Relaxed surfaces of Cs3NaGe2Si2 (Pnma)

Miller indices refer to the conventional cell with roughly a = 8.3 Å, b = 10.9 Å, c = 13.4 Å. A slab's termination, or an adsorbate's site, needn't be the most stable one. Unless it was free, the lattice is the bulk crystal's, which may come from another functional.

A (001) slab (12 Cs, 8 Ge, 4 Na and 8 Si atoms), relaxed in r2SCAN:
32
Lattice="8.2419 0 0 0 10.8885 0 0 0 28.1445" pbc="T T F"
Cs 6.827 5.989 8.268
Cs 6.827 10.344 8.268
Ge 3.87 8.166 9.422
Cs 1.323 2.722 9.468
Ge 5.441 2.722 9.473
Si 1.741 6.981 9.976
Si 1.741 9.352 9.976
Na 4.099 5.467 10.696
Na 4.099 10.865 10.696
Si 6.495 1.535 11.409
Si 6.495 3.909 11.409
Ge 4.341 2.722 11.844
Ge 2.878 8.166 11.894
Cs 7.076 8.166 12.148
Cs 1.341 0.613 13.27
Cs 1.341 4.831 13.27
Cs 5.462 0.613 14.875
Cs 5.462 4.831 14.875
Cs 2.955 8.166 15.996
Ge 0.22 2.722 16.3
Ge 6.999 8.166 16.251
Si 2.374 1.535 16.735
Si 2.374 3.909 16.735
Na 8.22 5.467 17.448
Na 8.22 10.865 17.448
Si 5.862 6.981 18.169
Si 5.862 9.352 18.169
Ge 1.32 2.722 18.671
Cs 5.444 2.722 18.676
Ge 7.991 8.166 18.723
Cs 2.706 5.989 19.876
Cs 2.706 10.344 19.876

A (010) slab (12 Cs, 8 Ge, 4 Na and 8 Si atoms), relaxed in r2SCAN with the first 10 atoms held:
32
Lattice="8.2419 0 0 0 13.3883 0 0 0 26.6056" pbc="T T F"
Si 1.776 7.342 12.093
Si 5.897 12.741 12.093
Cs 6.928 9.229 12.971
Cs 2.807 10.853 12.971
Na 0 0 13.634
Na 4.121 6.694 13.634
Cs 5.435 2.535 14.297
Cs 1.314 4.159 14.297
Si 2.345 0.648 15.175
Si 6.466 6.046 15.175
Na 7.517 0.927 8.272
Na 3.396 5.767 8.272
Cs 6.692 9.328 8.955
Cs 2.571 10.754 8.955
Si 1.495 7.288 9.743
Si 5.616 12.794 9.743
Ge 3.826 7.654 10.664
Ge 7.947 12.428 10.664
Ge 6.752 1.357 10.972
Ge 2.631 5.337 10.972
Cs 2.853 1.535 11.121
Cs 6.974 5.159 11.121
Ge 5.277 7.984 16.222
Ge 1.156 12.098 16.222
Ge 0.11 1.081 16.377
Ge 4.231 5.614 16.377
Cs 1.044 8.316 16.767
Cs 5.165 11.766 16.767
Si 2.181 0.541 17.571
Si 6.302 6.153 17.571
Cs 5.379 2.588 18.255
Cs 1.258 4.106 18.255

A (011) slab (24 Cs, 16 Ge, 8 Na and 16 Si atoms), relaxed in r2SCAN:
64
Lattice="8.2419 0 0 0 17.257 0 0 0 33.2749" pbc="T T F"
Na 4.704 13.041 7.516
Si 6.542 12.504 9.53
Si 6.18 4.279 9.578
Cs 3.209 6.345 9.65
Cs 1.03 14.917 9.602
Ge 5.602 14.874 9.551
Ge 7.025 6.554 9.875
Cs 0.82 9.889 10.019
Cs 2.951 2.269 10.283
Ge 4.187 12.819 10.429
Ge 8.2 4.488 10.974
Cs 6.835 1.021 11.061
Cs 5.389 9.543 11.568
Si 6.26 13.59 11.597
Si 5.936 5.276 11.782
Na 4.138 15.455 12.141
Na 8.17 6.917 12.669
Si 1.735 16.94 12.855
Cs 1.42 12.856 13.128
Si 2.233 8.609 13.293
Ge 3.89 0.765 13.569
Cs 2.772 4.565 13.682
Ge 0.072 9.601 14.033
Cs 6.921 3.105 14.479
Si 1.731 1.06 14.777
Cs 5.273 12.062 14.863
Ge 2.826 16.065 14.955
Cs 7.042 15.996 15.102
Si 2.263 9.965 15.231
Cs 5.221 7.493 15.382
Ge 1.212 7.716 15.431
Na 4.058 1.446 16.452
Na 8.179 10.536 16.823
Ge 5.333 4.266 17.844
Cs 1.101 4.49 17.893
Si 6.384 2.017 18.044
Cs 2.921 13.243 18.173
Ge 6.947 13.174 18.32
Cs 1.153 17.177 18.412
Si 5.852 10.922 18.498
Cs 2.8 8.877 18.796
Ge 4.193 2.382 19.242
Cs 6.893 7.418 19.593
Ge 8.011 11.217 19.706
Si 6.353 3.373 19.982
Cs 5.541 16.383 20.147
Si 5.856 12.299 20.42
Na 4.049 5.065 20.606
Na 0.017 13.784 21.134
Si 1.815 6.707 21.493
Cs 1.268 2.439 21.707
Si 2.139 15.65 21.678
Cs 2.714 10.961 22.214
Ge 4.079 7.494 22.301
Ge 0.066 16.42 22.846
Cs 7.072 9.713 22.992
Cs 4.94 2.093 23.255
Ge 2.904 5.428 23.4
Cs 7.33 5.637 23.625
Si 2.059 7.703 23.697
Cs 5.151 14.322 23.673
Ge 1.481 14.365 23.724
Si 2.422 16.735 23.744
Na 0.583 16.198 25.759
